Relaxed structures from a DFT study of interstitial H near the interface of amorphous Al2O3 on amorphous SiO2

They can include metastable forms and reference structures, such as a clean host or a free molecule. Learned potentials proposed many of the starting structures, and made any amorphous part.

A periodic cell (Al52HO148Si35, charge +1), relaxed in r2SCAN:
236
Lattice="11 0 0 0 11 0 0 0 24.3453" pbc="T T T"
Al 2.437 8.432 0.04
Al 5.403 1.118 0.09
Al 2.508 2.978 0.164
O 2.951 6.431 0.301
O 4.234 8.862 0.296
O 1.046 2.019 0.356
Si 8.901 5.279 0.377
O 4.114 2.258 0.511
Al 5.933 5.087 0.629
O 2.317 10.38 0.557
Al 0.803 0.286 0.736
Al 10.524 2.887 0.827
O 6.137 6.83 0.871
O 7.597 4.554 1.094
O 8.205 8.456 1.085
O 9.514 1.558 1.184
Al 9.947 7.826 1.171
Al 3.777 10.193 1.505
O 9.537 6.141 1.645
O 5.159 0.266 1.698
O 1.948 8.101 1.731
O 2.652 3.743 1.809
H 5.812 7.819 1.889
O 5.419 4.275 2.099
Al 2.459 6.442 2.052
Al 4.215 3.044 2.176
O 10.921 3.618 2.398
Al 8.498 1.328 2.521
O 0.615 10.938 2.508
O 10.55 8.592 2.58
Al 7.572 9.139 2.674
O 5.908 8.343 2.774
O 7.502 10.87 2.758
Al 1.283 9.284 2.868
O 7.063 2.331 3.026
Al 7.103 4.196 2.96
Al 10.306 5.215 2.971
O 1.206 5.618 2.969
O 3.101 9.987 3.127
Al 5.913 0.913 3.232
Al 1.518 3.763 3.202
O 3.652 6.63 3.469
O 4.42 2.06 3.635
O 8.729 4.462 3.663
Al 0.292 0.958 3.903
O 9.563 1.42 3.949
O 1.633 2.074 3.926
Al 5.342 7.042 3.879
O 8.394 8.342 3.971
O 6.35 5.571 4.075
O 10.156 6.301 4.347
Al 10.245 8.025 4.293
O 2.739 4.138 4.49
O 1.004 8.588 4.5
O 5.527 10.834 4.645
Al 3.811 10.383 4.663
Al 3.139 2.4 4.998
Al 2.945 5.79 4.952
Al 9.104 5.222 5.347
Al 9.359 2.425 5.391
O 10.798 3.399 5.404
O 0.228 10.954 5.427
O 2.976 0.597 5.615
O 5.921 7.716 5.551
O 3.508 8.875 5.569
Al 7.942 8.255 5.675
O 4.405 5.767 5.943
Al 6.269 5.793 5.874
O 7.993 10.069 5.948
O 8.262 3.676 6.017
Al 1.829 8.373 5.998
O 7.946 6.474 6.128
O 9.823 8.394 6.118
Al 6.498 10.982 6.191
O 1.975 6.65 6.263
Al 9.682 10.479 6.394
Al 1.561 0.198 6.577
O 9.441 1.281 6.719
O 6.5 1.595 6.679
O 3.509 2.983 6.703
O 10.235 5.5 6.74
Al 4.696 8.445 6.772
Al 10.969 3.966 7.029
O 6.072 4.526 7.109
Al 7.105 3.091 7.198
O 5.796 9.729 7.185
O 1.648 9.567 7.343
Al 4.31 4.528 7.362
O 1.222 1.5 7.681
O 1.541 4.266 7.675
Al 9.777 6.909 7.656
Al 1.825 5.957 8.031
O 10.085 10.51 8.141
Al 10.473 1.34 8.33
Al 2.478 2.811 8.254
O 10.102 3.137 8.363
O 3.561 5.859 8.412
O 3.971 8.74 8.403
O 0.398 6.997 8.505
O 8.734 8.128 8.513
O 8.69 5.698 8.791
O 7.368 3.268 8.984
O 4.242 3.574 9.004
Al 2.427 9.401 8.986
Al 5.713 9.534 8.967
Al 8.939 9.72 9.214
O 7.312 10.354 9.307
Al 8.972 4.049 9.376
Al 7.745 7.011 9.455
O 6.183 7.865 9.609
O 5.046 0.053 9.654
O 1.873 2.75 9.926
Al 5.826 3.628 9.853
O 2.42 10.883 9.923
O 1.707 5.486 10.116
O 10.816 1.043 10.159
Al 3.72 5.316 10.191
Al 0.639 6.928 10.289
O 1.902 8.223 10.28
O 5.605 5.26 10.439
Al 6.656 0.613 10.487
Al 1.565 1.252 10.808
O 9.539 9.867 10.816
O 8.278 1.207 10.892
O 9.805 4.159 10.906
O 5.89 2.367 11.094
O 3.993 6.866 11.143
Al 4.02 10.838 11.073
Si 9.644 0.415 11.197
O 7.754 6.76 11.178
O 10.28 7.278 11.228
Al 1.443 3.972 11.257
Al 5.846 6.943 11.269
Si 2.924 7.995 11.615
O 3.267 4.164 11.661
O 3.681 9.338 11.848
O 5.792 10.904 11.913
O 3.071 1 12.018
O 0.914 2.38 12.185
O 7.583 3.951 12.183
Si 9.025 7.082 12.201
Si 9.157 4.284 12.397
Si 6.418 2.944 12.582
O 0.871 4.997 12.575
O 10.171 0.625 12.708
O 1.962 7.394 12.741
O 5.994 7.743 12.832
O 9.217 5.739 13.072
O 8.558 8.258 13.189
Si 10.769 2.011 13.32
O 5.287 3.867 13.283
Si 3.679 4.028 13.258
O 9.703 3.189 13.415
Si 6.063 0.235 13.483
O 6.836 1.677 13.496
Si 1.625 6.002 13.558
Si 3.206 1.107 13.661
Si 7.057 8.406 13.848
O 3.084 2.692 13.973
O 3.059 5.322 14.01
O 4.615 0.499 14.146
O 6.85 10.013 14.129
O 2.078 0.197 14.356
O 0.693 6.426 14.779
O 0.164 1.77 14.855
O 7.042 7.734 15.313
Si 1.066 0.629 15.556
O 0.2 10.412 16.115
Si 0.034 6.516 16.237
O 9.835 5.45 16.46
O 10.428 7.996 16.487
O 1.939 1.269 16.732
Si 6.894 7.826 16.918
O 1.19 6.207 17.307
O 5.456 7.191 17.302
Si 10.717 9.379 17.264
O 7.082 9.408 17.376
O 8.194 1.176 17.612
O 7.883 6.757 17.622
O 1.637 3.645 17.705
Si 8.9 5.52 17.791
O 3.17 8.103 17.848
O 8.247 4.016 17.95
Si 1.883 2.11 18.094
O 9.456 9.953 18.072
Si 7.982 10.587 18.114
Si 1.892 5.135 18.271
O 3.473 5.518 18.268
Si 4.233 6.963 18.298
O 0.802 9.132 18.418
Si 8.066 2.524 18.582
O 3.295 1.977 18.88
Si 2.308 8.961 18.896
O 9.816 6.001 19.049
O 2.992 10.401 19.014
O 0.763 1.437 19.089
O 6.574 2.323 19.213
O 7.329 10.808 19.598
O 1.191 5.176 19.741
O 9.116 2.425 19.844
Si 3.412 0.69 19.863
O 4.684 7.186 19.857
Si 6.403 1.024 20.182
O 4.905 0.498 20.336
Si 10.754 5.669 20.329
O 2.355 8.182 20.32
Si 0.804 1.212 20.714
O 2.356 0.891 21.097
Si 3.661 7.571 21.061
Si 9.746 3.049 21.214
O 9.825 4.636 21.16
O 10.812 0.084 21.293
O 0.289 2.576 21.399
O 0.11 6.775 21.423
O 6.756 1.499 21.662
O 3.342 6.304 22.002
O 4.355 8.712 21.978
O 9.948 8.862 22.188
O 8.915 2.586 22.521
Si 0.139 7.839 22.615
Si 10.034 10.422 22.562
O 8.544 0.005 22.781
Si 7.819 1.445 22.855
O 1.623 8.425 22.883
O 2.429 4.183 23.32
O 6.573 8.634 23.349
Si 5.084 9.305 23.255
O 5.074 10.883 23.304
Si 3.415 5.444 23.358
O 4.926 4.932 23.628
O 8.196 6.399 23.732
O 10.776 10.502 23.983
O 10.741 7.331 24.106
O 6.99 1.73 24.216
O 9.985 4.252 24.24
Si 7.264 7.594 24.332

A periodic cell (Al52HO148Si35, charge +1), relaxed in r2SCAN:
236
Lattice="11 0 0 0 11 0 0 0 24.3453" pbc="T T T"
Al 2.324 8.347 0.083
Al 5.304 0.993 0.207
Al 2.514 2.962 0.19
O 2.92 6.317 0.203
Si 7.2 7.406 0.171
O 4.287 8.49 0.26
Si 8.942 5.12 0.399
O 1.133 1.921 0.458
Al 6.008 4.783 0.548
H 4.673 7.609 0.481
O 4.06 2.192 0.614
O 2.601 10.123 0.677
Al 1.127 0.153 0.79
Al 10.55 2.755 0.858
O 7.653 4.365 1.118
O 6.037 6.578 1.067
O 9.401 1.551 1.161
O 8.097 8.298 1.219
Al 9.874 7.74 1.255
O 9.566 6.012 1.641
O 1.873 7.887 1.733
O 5.146 0.16 1.787
O 2.634 3.864 1.783
Al 4.068 9.772 1.814
Al 2.374 6.157 1.948
O 5.439 4.169 2.082
Al 4.145 3.042 2.263
O 10.932 3.547 2.389
O 0.735 10.807 2.505
Al 8.504 1.275 2.565
O 10.506 8.542 2.622
O 5.633 8.546 2.675
Al 7.351 9.119 2.775
O 7.486 10.847 2.786
Al 5.412 6.768 2.89
Al 1.297 9.112 2.921
Al 7.14 4.121 2.989
Al 10.305 5.13 3.022
O 7.078 2.286 3.095
O 1.173 5.529 3.078
O 3.692 6.407 3.168
Al 5.913 0.888 3.295
Al 1.478 3.675 3.276
O 3.096 9.761 3.266
O 4.434 2.021 3.659
O 8.755 4.356 3.689
Al 0.354 0.825 3.9
O 9.641 1.355 3.93
O 1.674 1.977 3.884
O 6.399 5.685 3.89
O 8.26 8.359 4.042
O 10.085 6.289 4.309
Al 10.154 8.008 4.338
O 2.802 4.046 4.43
O 0.962 8.495 4.548
O 5.531 10.801 4.677
Al 2.989 5.75 4.803
Al 3.848 10.25 4.772
Al 3.171 2.323 5.019
O 10.898 3.384 5.345
Al 9.44 2.405 5.357
Al 9.099 5.21 5.361
O 0.255 10.873 5.437
O 2.984 0.527 5.625
O 3.529 8.77 5.687
O 4.403 5.7 5.793
Al 6.205 5.957 5.754
Al 7.854 8.235 5.793
O 8.387 3.65 6.048
O 7.973 6.407 6.023
Al 1.835 8.291 6.026
O 6.066 7.752 6.113
O 9.788 8.381 6.14
O 7.956 10.064 6.079
Al 6.484 0.032 6.235
O 1.979 6.553 6.168
Al 9.676 10.451 6.418
Al 1.574 0.136 6.604
O 6.538 1.681 6.568
O 9.521 1.265 6.686
O 3.542 2.951 6.692
O 10.282 5.499 6.715
Al 10.998 3.955 6.992
O 6.104 4.597 6.993
Al 4.71 8.494 6.951
Al 7.116 3.168 7.139
Al 4.345 4.552 7.263
O 5.582 9.987 7.263
O 1.653 9.508 7.379
Al 9.796 6.909 7.635
O 1.26 1.467 7.686
O 1.567 4.232 7.658
Al 1.851 5.934 7.936
Al 2.523 2.804 8.246
O 10.092 10.512 8.162
Al 10.503 1.339 8.319
O 10.133 3.137 8.34
O 3.588 5.902 8.322
O 0.443 6.991 8.456
O 8.739 8.142 8.496
O 3.976 8.776 8.566
O 8.705 5.717 8.747
O 7.364 3.305 8.939
O 4.26 3.633 8.969
Al 2.404 9.405 9.043
Al 5.69 9.643 9.017
Al 8.917 9.736 9.217
Al 8.984 4.062 9.327
O 7.306 10.423 9.313
Al 7.727 7.021 9.406
O 6.204 7.942 9.609
O 5.041 0.162 9.712
Al 5.84 3.668 9.828
O 1.922 2.744 9.926
O 2.409 10.89 9.97
Al 3.741 5.354 10.122
O 1.759 5.479 10.075
O 10.823 1.066 10.159
Al 0.663 6.903 10.241
O 1.879 8.226 10.325
O 5.627 5.314 10.383
Al 6.659 0.683 10.514
Al 1.566 1.266 10.821
O 9.515 9.899 10.82
O 8.286 1.261 10.913
O 9.783 4.178 10.873
O 5.908 2.433 11.103
O 7.766 6.774 11.136
O 3.993 6.88 11.129
Al 4.018 10.865 11.111
Si 9.643 0.447 11.192
Al 1.505 3.987 11.237
Al 5.851 6.997 11.226
O 10.298 7.288 11.162
Si 2.93 8.006 11.633
O 3.306 4.185 11.66
O 3.699 9.346 11.856
O 5.806 10.947 11.939
O 3.065 1.002 12.073
Si 9.044 7.108 12.139
O 0.934 2.415 12.183
O 7.588 4.01 12.215
Si 9.169 4.321 12.372
O 0.892 5.045 12.514
Si 6.429 2.996 12.597
O 10.189 0.654 12.7
O 2 7.432 12.802
O 6.009 7.804 12.781
O 9.252 5.782 13.034
O 8.582 8.292 13.129
Si 10.779 2.044 13.306
O 5.298 3.909 13.311
Si 3.69 4.055 13.262
O 9.729 3.236 13.399
Si 6.091 0.275 13.502
O 6.851 1.726 13.509
Si 1.618 6.019 13.548
Si 3.233 1.132 13.708
Si 7.087 8.445 13.788
O 3.106 2.72 13.995
O 3.037 5.328 14.025
O 6.892 10.046 14.127
O 4.65 0.529 14.185
O 2.13 0.238 14.463
O 0.157 1.781 14.846
O 0.636 6.393 14.755
O 7.063 7.724 15.236
Si 1.039 0.655 15.587
O 0.199 10.392 16.095
Si 10.939 6.526 16.188
O 9.757 5.441 16.449
O 10.309 8.004 16.416
O 1.783 1.302 16.845
Si 6.85 7.839 16.823
O 5.368 7.283 17.177
Si 10.658 9.362 17.216
O 1.092 6.297 17.288
O 7.056 9.418 17.271
O 8.103 1.2 17.623
O 7.765 6.737 17.581
O 1.664 3.748 17.685
Si 8.804 5.522 17.767
O 3.187 8.339 17.889
O 8.152 4.019 17.984
O 9.414 9.993 18.013
Si 7.925 10.585 18.047
Si 1.839 2.224 18.144
Si 1.825 5.249 18.246
O 3.385 5.692 18.233
Si 4.191 7.109 18.23
O 0.702 9.036 18.395
Si 7.991 2.524 18.623
O 3.278 2.01 18.866
O 9.716 6.046 19.013
Si 2.188 9.01 18.958
O 0.728 1.731 19.245
O 6.537 2.281 19.338
O 2.636 10.506 19.282
O 7.238 10.717 19.522
O 1.11 5.261 19.717
O 4.704 7.242 19.787
Si 3.318 0.797 19.941
O 9.067 2.435 19.862
Si 6.345 0.902 20.187
O 4.816 0.434 20.297
Si 10.659 5.738 20.289
O 2.311 8.1 20.308
Si 0.784 1.384 20.841
Si 3.653 7.512 20.987
O 9.758 4.692 21.124
O 2.374 1.232 21.215
O 10.992 0.06 21.304
Si 9.557 3.125 21.255
O 10.951 6.864 21.387
O 6.72 1.111 21.716
O 0.025 2.55 21.664
O 3.39 6.223 21.918
O 4.343 8.653 21.933
O 9.913 8.99 22.266
O 8.478 2.863 22.437
Si 0.028 7.866 22.631
Si 10.2 10.531 22.628
O 8.813 0.295 22.928
Si 7.738 1.493 22.889
O 1.562 8.329 22.907
O 2.491 4.061 23.241
Si 5.137 9.159 23.183
Si 3.438 5.349 23.268
O 6.524 8.358 23.424
O 5.06 10.685 23.456
O 4.97 4.891 23.565
O 8.076 6.219 23.842
O 0.058 10.518 23.985
O 10.579 7.341 24.103
O 6.822 1.728 24.204
O 10.044 4.127 24.221

A periodic cell (Al52HO148Si35, charge +1), relaxed in r2SCAN:
236
Lattice="11 0 0 0 11 0 0 0 24.3453" pbc="T T T"
Al 5.391 1.041 0.108
Al 2.508 2.882 0.09
H 3.514 7.23 0.149
O 0.96 2.069 0.249
O 3.839 8.878 0.199
O 3.138 6.312 0.279
Si 7.016 7.49 0.252
O 4.145 2.244 0.44
Si 8.792 5.22 0.366
Al 5.946 4.858 0.589
O 2.301 10.775 0.745
Al 10.494 2.919 0.807
Al 0.556 0.487 1.008
O 7.584 4.383 1.114
O 5.961 6.587 1.165
Al 9.809 7.78 1.196
O 8.049 8.355 1.208
O 9.758 1.393 1.294
O 1.755 8.227 1.514
O 9.444 6.075 1.61
Al 3.738 10.149 1.592
O 5.133 0.23 1.71
O 2.604 3.637 1.716
Al 2.299 6.577 1.929
Al 4.155 2.959 2.149
O 5.381 4.163 2.081
O 10.853 3.599 2.383
Al 8.559 1.254 2.589
O 10.477 8.527 2.586
O 1.113 5.619 2.73
O 0.519 10.906 2.688
O 7.51 10.853 2.748
Al 7.395 9.112 2.825
Al 10.253 5.206 2.938
Al 5.374 6.83 2.934
O 5.776 8.507 2.904
Al 1.199 9.261 2.915
O 7.104 2.291 2.988
Al 7.089 4.145 2.988
Al 1.501 3.76 3.106
Al 5.93 0.892 3.237
O 3.592 6.589 3.191
O 3.035 9.88 3.172
O 4.416 2.033 3.615
O 8.71 4.446 3.663
O 1.647 2.069 3.829
O 6.316 5.654 3.912
O 9.537 1.377 4.042
Al 0.291 0.994 4.076
O 8.355 8.369 4.072
O 10.187 6.262 4.319
Al 10.169 7.996 4.331
O 2.693 4.168 4.378
O 0.959 8.542 4.512
O 5.538 10.848 4.645
Al 3.843 10.31 4.677
Al 3.016 5.823 4.803
Al 3.117 2.396 4.952
Al 9.104 5.197 5.332
Al 9.348 2.311 5.533
O 10.893 3.115 5.5
O 0.226 10.923 5.528
O 2.951 0.567 5.562
O 3.542 8.825 5.61
O 4.399 5.729 5.81
Al 6.205 5.961 5.757
Al 7.872 8.222 5.798
O 7.99 6.397 5.999
Al 1.853 8.348 5.984
O 8.367 3.662 6.056
O 1.982 6.609 6.14
O 6.088 7.751 6.139
O 7.966 10.036 6.094
Al 6.502 0.041 6.199
O 9.826 8.343 6.169
O 6.576 1.698 6.506
Al 9.685 10.391 6.499
Al 1.603 0.164 6.622
O 3.502 2.994 6.634
O 10.298 5.437 6.69
O 9.415 1.18 6.85
Al 4.716 8.546 6.888
Al 10.988 3.889 7.043
O 6.09 4.61 7.004
Al 7.091 3.182 7.148
O 5.588 10.024 7.245
Al 4.329 4.552 7.256
O 1.691 9.522 7.36
Al 9.807 6.868 7.609
O 1.274 1.455 7.738
O 1.552 4.232 7.683
Al 1.84 5.94 7.871
O 10.158 10.429 8.228
Al 2.526 2.808 8.255
O 3.554 5.866 8.331
Al 10.508 1.286 8.384
O 10.127 3.091 8.394
O 0.445 6.956 8.443
O 8.76 8.1 8.505
O 3.993 8.761 8.519
O 8.709 5.67 8.725
O 7.341 3.284 8.946
O 4.249 3.572 8.933
Al 2.429 9.399 9.024
Al 5.715 9.614 8.991
Al 8.947 9.679 9.261
O 7.334 10.377 9.323
Al 8.97 4.026 9.351
Al 7.733 6.977 9.384
O 6.213 7.904 9.581
O 5.065 0.124 9.708
Al 5.807 3.63 9.829
O 1.919 2.736 9.943
O 2.436 10.878 9.965
Al 3.702 5.346 10.133
O 1.749 5.464 10.137
O 10.838 1.022 10.208
Al 0.668 6.888 10.226
O 1.882 8.219 10.296
O 5.592 5.277 10.372
Al 6.677 0.642 10.514
Al 1.588 1.248 10.83
O 8.298 1.233 10.92
O 9.783 4.154 10.89
O 9.511 9.866 10.875
O 5.908 2.401 11.107
O 7.763 6.721 11.115
O 3.989 6.879 11.103
O 10.294 7.254 11.145
Al 4.034 10.842 11.106
Si 9.648 0.415 11.235
Al 5.844 6.966 11.186
Al 1.498 3.965 11.262
Si 2.922 7.995 11.613
O 3.311 4.165 11.669
O 3.678 9.336 11.864
O 5.814 10.915 11.94
O 3.092 0.995 12.066
Si 9.038 7.073 12.12
O 0.941 2.379 12.203
O 7.592 3.979 12.222
Si 9.172 4.295 12.388
Si 6.435 2.963 12.598
O 0.891 4.98 12.575
O 10.175 0.638 12.747
O 5.993 7.796 12.724
O 1.986 7.393 12.762
O 9.252 5.763 13.037
O 8.568 8.262 13.101
Si 10.787 2.029 13.33
O 5.308 3.878 13.318
Si 3.702 4.039 13.267
O 9.732 3.217 13.421
Si 6.096 0.243 13.502
O 6.861 1.691 13.509
Si 1.634 5.996 13.55
Si 3.246 1.121 13.701
Si 7.068 8.407 13.746
O 3.114 2.705 14.003
O 3.065 5.324 14.026
O 6.883 10.001 14.124
O 4.657 0.51 14.187
O 2.137 0.224 14.444
O 0.675 6.414 14.76
O 0.182 1.784 14.871
O 7.014 7.628 15.164
Si 1.059 0.634 15.58
O 0.205 10.367 16.056
Si 10.975 6.496 16.191
O 9.788 5.404 16.402
O 10.359 7.97 16.465
Si 6.849 7.778 16.752
O 1.817 1.239 16.856
O 7.108 9.364 17.123
O 5.373 7.27 17.184
Si 10.692 9.361 17.209
O 1.124 6.23 17.285
O 7.767 6.675 17.504
O 8.086 1.16 17.555
O 1.74 3.687 17.731
Si 8.81 5.469 17.701
O 8.151 3.968 17.925
O 3.203 8.347 17.896
Si 7.923 10.53 17.936
O 9.428 9.981 17.981
Si 1.92 2.153 18.157
Si 1.867 5.206 18.259
O 3.414 5.687 18.264
Si 4.206 7.115 18.25
O 0.753 9.139 18.399
Si 8.044 2.47 18.573
O 3.375 1.936 18.845
O 9.719 6 18.947
Si 2.225 9.018 18.987
O 0.839 1.63 19.28
O 6.675 2.211 19.437
O 2.759 10.46 19.433
O 7.169 10.591 19.37
O 9.215 2.402 19.723
O 1.118 5.228 19.714
O 4.715 7.272 19.805
Si 3.422 0.803 20.003
Si 6.459 0.783 20.196
Si 10.652 5.712 20.229
O 2.286 8.037 20.287
O 4.908 0.51 20.441
Si 0.905 1.385 20.891
Si 3.656 7.554 21.002
Si 9.597 3.092 21.148
O 9.765 4.664 21.068
O 2.496 1.333 21.259
O 10.89 6.872 21.305
O 0.26 0.021 21.483
O 0.049 2.534 21.624
O 7.063 0.715 21.672
O 3.419 6.261 21.945
O 4.268 8.737 21.916
O 9.885 9.015 22.233
O 8.456 2.816 22.262
Si 10.961 7.823 22.576
Si 10.331 10.478 22.688
Si 7.883 1.421 22.837
O 1.474 8.349 22.866
O 9.144 0.45 23.117
Si 3.53 5.319 23.224
O 2.491 4.126 23.259
Si 4.872 9.261 23.283
O 4.981 10.83 23.329
O 5.045 4.859 23.5
O 6.259 8.458 23.594
O 7.885 6.307 23.856
O 10.46 7.295 24.026
O 6.976 1.654 24.148
O 0.138 10.244 24.137
O 9.852 4.186 24.161
Al 1.824 9.221 24.303

A periodic cell (Al52HO148Si35, charge -1), relaxed in r2SCAN:
236
Lattice="11 0 0 0 11 0 0 0 24.3453" pbc="T T T"
O 2.64 6.424 0.022
Al 5.339 0.927 0.099
Al 2.5 2.885 0.107
Si 7.242 7.417 0.16
O 1.046 1.926 0.349
O 4.218 8.638 0.284
O 4.068 2.102 0.418
Si 8.904 5.132 0.361
Al 5.919 4.883 0.599
O 2.448 10.278 0.58
Al 0.949 0.179 0.737
Al 10.523 2.774 0.853
O 7.625 4.351 1.036
O 6.266 6.559 1.133
O 9.42 1.52 1.167
Al 9.903 7.749 1.202
O 8.169 8.358 1.166
O 9.551 6.033 1.593
Al 3.874 9.88 1.63
O 5.121 0.161 1.724
H 4.191 5.958 1.655
O 2.005 8.047 1.708
O 2.666 3.594 1.757
O 5.486 3.948 2.007
Al 2.561 6.367 1.982
Al 4.192 2.832 2.115
O 10.915 3.496 2.42
O 0.64 10.843 2.49
Al 8.503 1.224 2.56
O 10.582 8.479 2.586
Al 7.369 9.038 2.745
O 1.213 5.517 2.779
Al 5.2 6.759 2.826
O 5.716 8.463 2.806
O 7.483 10.791 2.766
Al 7.107 4.087 2.937
Al 10.354 5.147 2.918
Al 1.306 9.171 2.891
O 7.104 2.232 3.122
Al 5.931 0.825 3.245
Al 1.547 3.706 3.15
O 3.071 9.905 3.206
O 4.41 1.965 3.634
O 8.729 4.418 3.621
O 3.499 6.76 3.576
Al 0.339 0.87 3.893
O 1.659 2.011 3.902
O 6.213 5.586 3.855
O 9.608 1.323 3.956
O 8.373 8.348 4.013
O 10.224 6.223 4.302
Al 10.205 7.958 4.298
O 2.724 4.116 4.462
O 0.964 8.557 4.541
Al 3.853 10.312 4.704
O 5.55 10.816 4.687
Al 2.981 5.788 4.926
Al 3.144 2.367 4.981
Al 9.116 5.165 5.283
Al 9.409 2.346 5.388
O 10.859 3.302 5.423
O 0.244 10.902 5.452
O 2.993 0.562 5.628
Al 6.17 5.917 5.687
Al 7.862 8.182 5.72
O 3.538 8.858 5.674
O 4.374 5.713 5.937
O 7.956 6.353 5.9
O 8.352 3.615 6.005
Al 1.867 8.34 5.989
O 6.087 7.722 6.112
O 7.974 10.016 6.061
Al 6.507 0.008 6.218
O 1.955 6.615 6.248
O 9.803 8.303 6.161
Al 9.684 10.415 6.415
Al 1.586 0.158 6.584
O 9.471 1.22 6.733
O 6.544 1.633 6.66
O 3.512 2.973 6.704
O 10.239 5.473 6.717
Al 4.732 8.508 6.889
Al 10.959 3.941 7.017
O 6.11 4.574 7.012
Al 7.114 3.15 7.136
Al 4.356 4.537 7.316
O 5.63 9.964 7.274
O 1.655 9.526 7.374
Al 9.804 6.921 7.594
O 1.248 1.452 7.714
O 1.519 4.24 7.704
Al 1.833 5.942 7.94
Al 2.488 2.804 8.236
O 10.101 10.47 8.172
Al 10.483 1.308 8.313
O 10.112 3.106 8.37
O 3.544 5.856 8.407
O 0.416 6.958 8.493
O 8.748 8.112 8.525
O 3.988 8.749 8.534
O 8.679 5.69 8.748
O 7.362 3.279 8.959
O 4.264 3.598 9.002
Al 2.418 9.386 9.01
Al 5.696 9.599 9.008
Al 8.923 9.705 9.221
Al 8.969 4.048 9.332
Al 7.728 6.995 9.411
O 7.309 10.378 9.35
O 6.202 7.908 9.642
O 5.039 0.11 9.727
Al 5.843 3.639 9.838
O 1.917 2.73 9.938
O 2.411 10.853 9.982
O 10.812 1.036 10.17
Al 3.725 5.313 10.162
O 1.726 5.459 10.175
Al 0.655 6.891 10.256
O 1.891 8.206 10.31
O 5.622 5.273 10.433
Al 6.653 0.638 10.522
Al 1.56 1.239 10.803
O 9.52 9.864 10.831
O 8.274 1.22 10.948
O 9.757 4.163 10.892
O 5.904 2.4 11.121
Al 4.004 10.823 11.114
Si 9.639 0.41 11.203
O 7.778 6.749 11.15
O 3.998 6.855 11.154
Al 5.856 6.962 11.241
O 10.321 7.266 11.225
Al 1.489 3.958 11.266
Si 2.922 7.975 11.627
O 3.296 4.149 11.693
O 3.675 9.319 11.894
O 5.795 10.912 11.956
O 3.074 0.985 12.071
O 0.924 2.367 12.187
Si 9.044 7.08 12.164
O 7.568 3.989 12.254
Si 9.151 4.294 12.39
Si 6.415 2.961 12.612
O 0.88 4.948 12.605
O 10.18 0.613 12.716
O 1.979 7.373 12.776
O 6.016 7.761 12.81
O 9.239 5.752 13.064
O 8.583 8.267 13.153
Si 10.769 2.009 13.307
O 5.284 3.862 13.344
Si 3.678 4.022 13.289
O 9.708 3.191 13.401
Si 6.076 0.245 13.513
O 6.837 1.693 13.53
Si 1.616 5.981 13.567
Si 3.221 1.102 13.704
Si 7.089 8.418 13.811
O 3.086 2.686 14.015
O 3.045 5.307 14.053
O 6.88 10.019 14.143
O 4.633 0.499 14.199
O 2.106 0.201 14.436
O 0.15 1.764 14.849
O 0.652 6.409 14.769
O 7.083 7.723 15.27
Si 1.042 0.641 15.581
O 0.195 10.397 16.116
Si 10.957 6.531 16.203
O 10.32 8.007 16.421
O 9.773 5.45 16.45
O 1.832 1.301 16.8
Si 6.867 7.84 16.859
O 5.392 7.262 17.187
Si 10.669 9.356 17.237
O 1.111 6.291 17.294
O 7.068 9.419 17.316
O 8.155 1.192 17.608
O 1.679 3.738 17.642
O 7.794 6.743 17.607
Si 8.838 5.529 17.784
O 3.198 8.304 17.845
O 8.189 4.023 17.967
O 9.429 9.973 18.045
Si 1.856 2.215 18.112
Si 7.95 10.592 18.082
Si 1.844 5.228 18.242
O 3.405 5.667 18.219
Si 4.205 7.089 18.239
O 0.726 9.018 18.389
Si 8.01 2.525 18.601
O 3.288 2.015 18.843
Si 2.223 8.993 18.931
O 9.76 6.056 19.014
O 0.733 1.695 19.181
O 6.519 2.292 19.224
O 2.673 10.503 19.177
O 7.282 10.774 19.556
O 1.119 5.202 19.699
O 4.716 7.24 19.779
Si 3.331 0.776 19.894
O 9.052 2.434 19.86
O 4.834 0.417 20.22
Si 6.336 0.962 20.16
Si 10.692 5.722 20.304
O 2.348 8.104 20.273
Si 0.785 1.362 20.79
Si 3.665 7.489 21.006
O 9.745 4.688 21.099
O 10.942 0.077 21.247
O 2.37 1.175 21.156
Si 9.589 3.116 21.251
O 0.039 6.825 21.393
O 0.088 2.583 21.575
O 6.642 1.361 21.658
O 3.324 6.147 21.812
O 4.35 8.568 21.983
O 9.921 8.946 22.133
O 8.581 2.805 22.465
Si 10.111 10.49 22.535
Si 0.084 7.902 22.593
O 8.671 0.191 22.707
Si 7.722 1.481 22.844
O 1.573 8.484 22.811
O 2.459 4.051 23.219
Si 3.326 5.402 23.259
Si 5.087 9.092 23.297
O 5.16 10.666 23.305
O 6.526 8.347 23.429
O 4.865 5.011 23.621
O 8.166 6.277 23.774
O 10.863 10.532 23.941
O 10.672 7.413 24.074
O 6.881 1.655 24.198
O 10.036 4.143 24.221
Al 2.386 8.336 24.329
